Relaxed structures: Pm-3m BaMoO3(100) on F-43m GaSb(100)

5 cells of BaMoO3(100) on 4 of GaSb(100), with [02-1] along [01-1]; the film is strained by −4.1% and −4.1% in the plane and +3.7% along its normal. The learned potential PET-MAD placed the film on the substrate, for up to three pairs of terminations. DFT then relaxed up to 6 Å on each side of the interface, with the rest of the substrate held and the rest of the film rigid, and the same atoms of each slab alone.

The interface (15 Ba, 32 Ga, 15 Mo, 45 O and 32 Sb atoms), relaxed in r2SCAN+rVV10:
139
Lattice="0 8.6404 0 -8.6404 0 0 0 0 48" pbc="T T F"
Ga -8.632 -0.001 6.535
Ga -4.312 4.32 6.535
Sb -6.141 0 6.651
Sb -2.484 0.003 6.655
Sb -6.805 4.323 6.655
Sb -1.821 4.32 6.651
Ga -6.482 2.159 8.258
Ga -2.161 2.16 8.26
Ga -6.481 6.48 8.26
Ga -2.162 6.48 8.258
Sb -4.321 2.171 9.831
Sb 0 2.151 9.832
Sb -4.32 6.472 9.832
Sb -0.001 6.491 9.831
Ga -4.32 0 11.35
Ga 0 0 11.35
Ga -4.32 4.32 11.35
Ga 0 4.32 11.35
Sb -6.48 0 12.878
Sb -2.16 0 12.878
Sb -6.48 4.32 12.878
Sb -2.16 4.32 12.878
Ga -6.48 2.16 14.405
Ga -2.16 2.16 14.405
Ga -6.48 6.48 14.405
Ga -2.16 6.48 14.405
Sb -4.32 2.16 15.933
Sb 0 2.16 15.933
Sb -4.32 6.48 15.933
Sb 0 6.48 15.933
Ga -4.32 0 17.46
Ga 0 0 17.46
Ga -4.32 4.32 17.46
Ga 0 4.32 17.46
Sb -6.48 0 18.988
Sb -2.16 0 18.988
Sb -6.48 4.32 18.988
Sb -2.16 4.32 18.988
Ga -6.48 2.16 20.515
Ga -2.16 2.16 20.515
Ga -6.48 6.48 20.515
Ga -2.16 6.48 20.515
Sb -4.32 2.16 22.042
Sb 0 2.16 22.042
Sb -4.32 6.48 22.042
Sb 0 6.48 22.042
Ga -4.32 0 23.57
Ga 0 0 23.57
Ga -4.32 4.32 23.57
Ga 0 4.32 23.57
Sb -2.147 4.266 25.07
Sb -6.501 4.36 25.11
Sb -2.176 8.602 25.08
Sb -6.455 0.066 25.155
Ga -1.966 2.118 26.613
Ga -2.371 6.41 26.585
Ga -6.293 2.267 26.736
Ga -6.596 6.517 26.691
Sb -3.995 2.212 28.238
Sb -4.467 6.035 28.227
Sb -0.331 6.988 28.163
Sb -8.434 1.859 28.272
Ga -8.573 4.5 28.552
Ga -5.087 8.532 28.829
Mo -8.123 3.46 30.881
O -6.373 4.366 30.907
O -2.069 0.074 30.954
O -7.217 1.761 31.037
Mo -2.964 1.815 31.032
O -1.248 2.66 30.993
Mo -4.664 5.262 31.009
O -0.36 5.261 31.035
O -2.925 6.129 31.037
Mo -1.189 6.994 31.006
Mo -6.414 0.056 31.115
O -3.8 3.559 31.087
O -5.559 6.955 31.133
O -8.111 7.861 31.067
O -4.653 0.914 31.172
Ba -0.352 0.956 33.043
Ba -5.546 2.689 33.044
Ba -2.045 4.396 33.02
Ba -7.271 6.068 33.033
O -2.909 1.794 33.128
O -8.107 3.524 33.122
O -4.671 5.245 33.148
O -1.214 7.005 33.128
Ba -3.776 7.83 33.058
O -6.408 0.057 33.192
Mo -6.375 0.069 35.215
O -2.064 0.073 35.216
O -4.658 0.934 35.216
O -7.25 1.798 35.217
Mo -2.929 1.8 35.2
O -1.199 2.666 35.209
Mo -8.117 3.526 35.205
O -3.795 3.526 35.214
O -6.389 4.393 35.221
Mo -4.656 5.256 35.212
O -0.337 5.251 35.209
O -2.923 6.116 35.215
O -5.513 6.981 35.227
Mo -1.196 6.982 35.206
O -8.109 7.842 35.221
O -6.384 0.071 37.296
Ba -0.336 0.932 37.313
O -2.928 1.799 37.296
Ba -5.521 2.66 37.313
O -8.112 3.527 37.296
Ba -2.064 4.388 37.313
O -4.656 5.255 37.296
Ba -7.249 6.116 37.313
O -1.2 6.983 37.296
Ba -3.793 7.844 37.313
Mo -6.382 0.07 39.41
O -2.06 0.07 39.426
O -4.654 0.935 39.426
O -7.245 1.798 39.426
Mo -2.926 1.798 39.41
O -1.198 2.663 39.426
Mo -8.11 3.526 39.41
O -3.788 3.526 39.426
O -6.383 4.391 39.426
Mo -4.654 5.254 39.41
O -0.332 5.254 39.426
O -2.926 6.119 39.426
O -5.517 6.982 39.426
Mo -1.198 6.982 39.41
O -8.111 7.847 39.426
O -6.383 0.07 41.504
Ba -0.332 0.935 41.481
O -2.927 1.798 41.504
Ba -5.516 2.663 41.481
O -8.111 3.526 41.504
Ba -2.06 4.391 41.481
O -4.655 5.254 41.504
Ba -7.244 6.119 41.481
O -1.199 6.982 41.504
Ba -3.788 7.847 41.481

The strained slab of Pm-3m BaMoO3(100) alone (15 Ba, 15 Mo and 45 O atoms), relaxed in r2SCAN+rVV10:
75
Lattice="0 8.6404 0 -8.6404 0 0 0 0 24" pbc="T T F"
O -2.066 0.059 6.74
O -4.658 0.922 6.739
O -7.25 1.787 6.74
O -1.202 2.651 6.739
O -3.793 3.515 6.74
O -6.386 4.379 6.739
O -0.337 5.243 6.74
O -2.93 6.107 6.739
O -5.522 6.971 6.74
O -8.114 7.835 6.739
Mo -6.386 0.059 6.822
Mo -2.93 1.787 6.822
Mo -8.114 3.515 6.822
Mo -4.658 5.243 6.822
Mo -1.202 6.971 6.822
O -6.386 0.058 8.821
Ba -0.338 0.922 8.787
O -2.93 1.786 8.821
Ba -5.522 2.651 8.786
O -8.114 3.514 8.821
Ba -2.066 4.379 8.786
O -4.658 5.242 8.821
Ba -7.25 6.106 8.787
O -1.202 6.971 8.821
Ba -3.794 7.835 8.787
Mo -6.386 0.059 10.945
O -2.066 0.059 10.929
O -4.658 0.922 10.929
O -7.251 1.787 10.929
Mo -2.93 1.787 10.945
O -1.202 2.651 10.929
Mo -8.114 3.515 10.945
O -3.794 3.515 10.929
O -6.386 4.379 10.929
Mo -4.658 5.243 10.945
O -0.338 5.243 10.929
O -2.93 6.107 10.929
O -5.522 6.971 10.929
Mo -1.202 6.971 10.945
O -8.114 7.835 10.929
O -6.386 0.06 13.015
Ba -0.339 0.921 13.032
O -2.93 1.788 13.015
Ba -5.523 2.649 13.032
O -8.114 3.516 13.015
Ba -2.067 4.377 13.032
O -4.658 5.244 13.015
Ba -7.251 6.105 13.032
O -1.202 6.972 13.015
Ba -3.795 7.833 13.032
Mo -6.384 0.059 15.129
O -2.062 0.059 15.145
O -4.657 0.924 15.145
O -7.247 1.787 15.145
Mo -2.928 1.787 15.129
O -1.2 2.652 15.145
Mo -8.112 3.515 15.129
O -3.791 3.515 15.145
O -6.385 4.38 15.145
Mo -4.656 5.243 15.129
O -0.334 5.243 15.145
O -2.929 6.108 15.145
O -5.519 6.971 15.145
Mo -1.2 6.971 15.129
O -8.113 7.836 15.145
O -6.385 0.059 17.223
Ba -0.334 0.924 17.2
O -2.929 1.787 17.223
Ba -5.518 2.652 17.2
O -8.113 3.515 17.223
Ba -2.062 4.38 17.2
O -4.657 5.243 17.223
Ba -7.246 6.109 17.2
O -1.201 6.971 17.223
Ba -3.79 7.837 17.2

The interface (15 Ba, 32 Ga, 15 Mo, 45 O and 32 Sb atoms), relaxed in r2SCAN+rVV10:
139
Lattice="0 8.6404 0 -8.6404 0 0 0 0 50.4" pbc="T T F"
Ga -8.632 -0.001 7.46
Ga -4.312 4.32 7.46
Sb -6.141 0 7.576
Sb -2.484 0.003 7.58
Sb -6.805 4.323 7.58
Sb -1.821 4.32 7.576
Ga -6.482 2.159 9.183
Ga -2.161 2.16 9.186
Ga -6.481 6.48 9.186
Ga -2.162 6.48 9.183
Sb -4.321 2.171 10.757
Sb 0 2.151 10.757
Sb -4.32 6.472 10.757
Sb -0.001 6.491 10.757
Ga -4.32 0 12.276
Ga 0 0 12.276
Ga -4.32 4.32 12.276
Ga 0 4.32 12.276
Sb -6.48 0 13.803
Sb -2.16 0 13.803
Sb -6.48 4.32 13.803
Sb -2.16 4.32 13.803
Ga -6.48 2.16 15.331
Ga -2.16 2.16 15.331
Ga -6.48 6.48 15.331
Ga -2.16 6.48 15.331
Sb -4.32 2.16 16.858
Sb 0 2.16 16.858
Sb -4.32 6.48 16.858
Sb 0 6.48 16.858
Ga -4.32 0 18.386
Ga 0 0 18.386
Ga -4.32 4.32 18.386
Ga 0 4.32 18.386
Sb -6.48 0 19.913
Sb -2.16 0 19.913
Sb -6.48 4.32 19.913
Sb -2.16 4.32 19.913
Ga -6.48 2.16 21.44
Ga -2.16 2.16 21.44
Ga -6.48 6.48 21.44
Ga -2.16 6.48 21.44
Sb -4.32 2.16 22.968
Sb 0 2.16 22.968
Sb -4.32 6.48 22.968
Sb 0 6.48 22.968
Ga -4.32 0 24.495
Ga 0 0 24.495
Ga -4.32 4.32 24.495
Ga 0 4.32 24.495
Sb -6.461 0.003 25.997
Sb -6.51 4.36 26.007
Sb -2.136 8.529 25.995
Sb -2.172 4.203 26.09
Ga -6.564 2.158 27.541
Ga -2.228 1.998 27.63
Ga -2.15 6.389 27.613
Ga -6.488 6.541 27.593
Ga -4.165 0.907 28.849
Sb -0.061 1.715 29.146
Sb -8.61 6.559 29.247
Sb -4.335 6.764 29.175
Sb -4.913 3.44 29.35
Ga -7.613 4.089 29.386
Ba -7.685 0.033 32.263
Ba -0.779 3.476 32.404
Ba -5.925 5.238 32.37
Ba -2.49 6.947 32.354
Ba -4.236 1.764 32.488
O -1.635 0.875 32.663
O -6.837 2.623 32.698
O -3.333 4.373 32.679
O -8.542 6.069 32.717
O -5.113 7.828 32.694
Mo -1.629 0.889 34.65
O -3.36 0.027 34.673
O -5.954 0.901 34.686
O -8.549 1.76 34.672
Mo -6.824 2.624 34.658
O -2.496 2.624 34.665
O -5.089 3.492 34.665
O -7.685 4.351 34.689
Mo -3.357 4.36 34.658
O -1.632 5.222 34.69
Mo -8.543 6.085 34.668
O -4.226 6.084 34.669
O -6.817 6.944 34.689
Mo -5.095 7.809 34.662
O -0.766 7.808 34.676
Ba -7.683 0.035 36.761
O -1.633 0.896 36.803
Ba -4.223 1.762 36.763
O -6.817 2.626 36.808
Ba -0.772 3.486 36.763
O -3.363 4.352 36.805
Ba -5.951 5.215 36.763
O -8.545 6.082 36.813
Ba -2.498 6.947 36.762
O -5.088 7.808 36.809
O -3.362 0.033 38.879
O -5.952 0.897 38.878
Mo -1.633 0.896 38.855
O -8.546 1.761 38.879
Mo -6.817 2.625 38.855
O -2.496 2.625 38.878
O -5.09 3.49 38.879
O -7.68 4.353 38.878
Mo -3.361 4.353 38.855
O -1.633 5.218 38.879
Mo -8.546 6.081 38.855
O -4.224 6.081 38.878
O -6.818 6.946 38.879
Mo -5.089 7.809 38.855
O -0.768 7.809 38.878
Ba -7.683 0.031 40.992
O -1.634 0.894 40.976
Ba -4.227 1.759 40.992
O -6.818 2.622 40.976
Ba -0.771 3.487 40.992
O -3.362 4.35 40.976
Ba -5.955 5.215 40.992
O -8.546 6.078 40.976
Ba -2.499 6.943 40.992
O -5.09 7.806 40.976
O -3.362 0.033 43.043
O -5.952 0.898 43.045
Mo -1.634 0.897 42.959
O -8.547 1.761 43.043
Mo -6.818 2.626 42.959
O -2.496 2.626 43.045
O -5.091 3.489 43.043
O -7.68 4.354 43.045
Mo -3.362 4.354 42.959
O -1.634 5.217 43.043
Mo -8.546 6.082 42.959
O -4.224 6.082 43.045
O -6.819 6.945 43.043
Mo -5.09 7.81 42.959
O -0.768 7.81 43.045

The strained slab of Pm-3m BaMoO3(100) alone (15 Ba, 15 Mo and 45 O atoms), relaxed in r2SCAN+rVV10:
75
Lattice="0 8.6404 0 -8.6404 0 0 0 0 24" pbc="T T F"
Ba -7.689 0.028 6.728
O -1.641 0.892 6.744
Ba -4.232 1.756 6.728
O -6.825 2.62 6.744
Ba -0.776 3.484 6.728
O -3.369 4.348 6.744
Ba -5.96 5.212 6.728
O -8.553 6.076 6.744
Ba -2.505 6.94 6.728
O -5.097 7.804 6.744
O -3.369 0.028 8.813
O -5.961 0.892 8.813
Mo -1.641 0.892 8.816
O -8.553 1.756 8.813
Mo -6.825 2.62 8.816
O -2.505 2.62 8.813
O -5.097 3.484 8.813
O -7.689 4.348 8.813
Mo -3.369 4.348 8.816
O -1.641 5.212 8.813
Mo -8.553 6.076 8.816
O -4.233 6.076 8.813
O -6.825 6.94 8.813
Mo -5.097 7.804 8.816
O -0.777 7.804 8.813
Ba -7.689 0.028 10.946
Ba -4.233 1.756 10.946
Ba -0.777 3.484 10.946
Ba -5.961 5.212 10.946
Ba -2.505 6.94 10.946
O -1.641 0.892 10.964
O -6.825 2.62 10.964
O -3.369 4.348 10.964
O -8.553 6.076 10.964
O -5.097 7.804 10.964
Mo -1.641 0.892 13.033
Mo -6.825 2.62 13.033
Mo -3.369 4.348 13.033
Mo -8.553 6.076 13.033
Mo -5.097 7.804 13.033
O -3.369 0.029 13.057
O -5.96 0.892 13.056
O -8.553 1.757 13.057
O -2.503 2.62 13.056
O -5.097 3.485 13.057
O -7.688 4.348 13.056
O -1.641 5.213 13.057
O -4.232 6.077 13.056
O -6.825 6.941 13.057
O -0.775 7.805 13.056
Ba -7.691 0.027 15.17
O -1.642 0.889 15.154
Ba -4.235 1.755 15.17
O -6.826 2.618 15.154
Ba -0.778 3.483 15.17
O -3.37 4.346 15.154
Ba -5.963 5.211 15.17
O -8.554 6.074 15.154
Ba -2.507 6.939 15.17
O -5.098 7.802 15.154
Mo -1.642 0.893 17.137
Mo -6.826 2.621 17.137
Mo -3.37 4.349 17.137
Mo -8.554 6.077 17.137
Mo -5.098 7.806 17.137
O -3.37 0.028 17.221
O -5.96 0.894 17.223
O -8.555 1.756 17.221
O -2.504 2.622 17.223
O -5.098 3.485 17.221
O -7.688 4.35 17.223
O -1.642 5.213 17.221
O -4.232 6.078 17.223
O -6.826 6.941 17.221
O -0.776 7.806 17.223

The interface (15 Ba, 32 Ga, 15 Mo, 45 O and 32 Sb atoms), relaxed in r2SCAN+rVV10:
139
Lattice="0 8.6404 0 -8.6404 0 0 0 0 50.4" pbc="T T F"
Sb -2.249 0.001 6.572
Sb -6.569 4.321 6.572
Ga -2.153 1.584 8.56
Ga -6.476 2.728 8.557
Ga -6.473 5.904 8.56
Ga -2.156 7.048 8.557
Sb -8.637 2.159 9.98
Sb -4.316 2.17 9.977
Sb -8.636 6.491 9.977
Sb -4.317 6.479 9.98
Ga -8.618 0.004 11.532
Ga -4.343 0.006 11.521
Ga -4.298 4.324 11.532
Ga -0.023 4.326 11.521
Sb -6.48 0 13.061
Sb -2.16 0 13.061
Sb -6.48 4.32 13.061
Sb -2.16 4.32 13.061
Ga -6.48 2.16 14.588
Ga -2.16 2.16 14.588
Ga -6.48 6.48 14.588
Ga -2.16 6.48 14.588
Sb -4.32 2.16 16.116
Sb 0 2.16 16.116
Sb -4.32 6.48 16.116
Sb 0 6.48 16.116
Ga -4.32 0 17.643
Ga 0 0 17.643
Ga -4.32 4.32 17.643
Ga 0 4.32 17.643
Sb -6.48 0 19.171
Sb -2.16 0 19.171
Sb -6.48 4.32 19.171
Sb -2.16 4.32 19.171
Ga -6.48 2.16 20.698
Ga -2.16 2.16 20.698
Ga -6.48 6.48 20.698
Ga -2.16 6.48 20.698
Sb -4.32 2.16 22.225
Sb 0 2.16 22.225
Sb -4.32 6.48 22.225
Sb 0 6.48 22.225
Ga -4.32 0 23.753
Ga 0 0 23.753
Ga -4.32 4.32 23.753
Ga 0 4.32 23.753
Sb -6.48 0 25.28
Sb -2.16 0 25.28
Sb -6.48 4.32 25.28
Sb -2.16 4.32 25.28
Ga -6.349 2.158 26.808
Ga -2.115 2.19 26.77
Ga -2.318 6.471 26.844
Ga -6.432 6.446 26.87
Sb -8.563 2.417 28.215
Sb -0.119 6.325 28.31
Sb -4.176 2.463 28.394
Sb -4.389 6.325 28.588
Ga -8.35 0.055 29.191
Ga -4.875 0.162 29.331
Ga -7.367 3.673 30.454
Ga -4.863 4.222 30.485
Sb -1.091 5.008 30.651
Sb -6.742 0.63 31.095
Mo -4.396 4.28 33.085
O -2.677 5.134 33.221
O -5.26 6.021 33.157
Mo -0.91 6.002 33.2
O -3.521 2.531 33.273
O -6.112 3.413 33.312
O -7.835 6.869 33.291
O -1.795 7.748 33.286
O -0.936 1.683 33.374
Mo -7.841 2.542 33.439
O -0.065 4.271 33.355
Mo -6.115 7.723 33.396
O -4.37 8.595 33.416
Mo -2.656 0.823 33.476
O -6.983 0.82 33.736
Ba -1.833 3.478 35.333
Ba -6.967 5.144 35.335
Ba -3.514 6.807 35.321
O -2.65 0.831 35.437
Ba -5.226 1.739 35.395
Ba -0.083 8.553 35.405
O -7.888 2.611 35.476
O -4.397 4.305 35.539
O -0.941 6.016 35.518
O -6.077 7.651 35.49
O -6.983 0.829 37.523
O -0.938 1.687 37.543
Mo -7.852 2.556 37.536
Mo -4.392 4.283 37.546
Mo -0.938 6.012 37.542
Mo -6.116 7.744 37.534
O -4.393 8.61 37.54
Mo -2.664 0.826 37.558
O -3.527 2.568 37.558
O -6.12 3.421 37.557
O -0.075 4.289 37.56
O -2.664 5.146 37.562
O -5.25 6.008 37.577
O -7.848 6.877 37.553
O -1.806 7.726 37.557
O -2.666 0.83 39.632
Ba -5.259 1.691 39.648
O -7.85 2.558 39.632
Ba -1.803 3.419 39.648
O -4.394 4.286 39.632
Ba -6.987 5.147 39.648
O -0.938 6.014 39.632
Ba -3.531 6.875 39.648
O -6.122 7.742 39.632
Ba -0.075 8.603 39.648
Mo -2.664 0.829 41.746
Mo -7.848 2.557 41.746
Mo -4.392 4.285 41.746
Mo -0.936 6.013 41.746
Mo -6.12 7.741 41.746
O -6.983 0.829 41.761
O -0.937 1.694 41.761
O -3.527 2.557 41.761
O -6.121 3.422 41.761
O -0.071 4.285 41.761
O -2.665 5.15 41.761
O -5.255 6.013 41.761
O -7.849 6.878 41.761
O -1.799 7.741 41.761
O -4.393 8.606 41.761
O -2.665 0.829 43.84
Ba -5.255 1.694 43.817
O -7.85 2.557 43.84
Ba -1.798 3.422 43.817
O -4.393 4.285 43.84
Ba -6.983 5.15 43.817
O -0.937 6.013 43.84
Ba -3.527 6.878 43.817
O -6.122 7.741 43.84
Ba -0.07 8.606 43.817
